Relaxed surfaces of AlTePd2 (P4/nmm)

Miller indices refer to the conventional cell with roughly a = 4.2 Å, c = 7.9 Å. A slab's termination, or an adsorbate's site, needn't be the most stable one. Unless it was free, the lattice is the bulk crystal's, which may come from another functional.

A (001) slab (2 Al, 4 Pd and 2 Te atoms), relaxed in RPBE:
8
Lattice="4.2243 0 0 0 4.2243 0 0 0 20.914" pbc="T T F"
Te 1.056 1.056 7.128
Pd 3.168 1.056 8.928
Pd 1.056 3.168 8.928
Al 3.168 3.168 10.433
Al 1.056 1.056 10.481
Pd 3.168 1.056 11.986
Pd 1.056 3.168 11.986
Te 3.168 3.168 13.786

A (001) slab with F added as an adsorbate (4 Al, 1 F, 8 Pd and 4 Te atoms), relaxed in RPBE with the first 10 atoms held:
17
Lattice="4.2243 4.2243 0 -4.2243 4.2243 0 0 0 20.914" pbc="T T F"
Te 1.056 1.056 5.878
Te 1.056 5.28 5.878
Pd -1.056 1.056 7.678
Pd -3.168 3.168 7.678
Pd 1.056 3.168 7.678
Pd -1.056 5.28 7.678
Al 1.056 1.056 9.231
Al -1.056 3.168 9.183
Al 3.168 3.168 9.183
Al 1.056 5.28 9.231
Pd -3.145 3.171 10.714
Pd -1.057 5.257 10.704
Pd 1.091 3.165 10.77
Pd 3.175 5.248 10.771
Te -1.092 3.215 12.532
Te 3.063 3.269 12.69
F 1.937 4.438 13.921
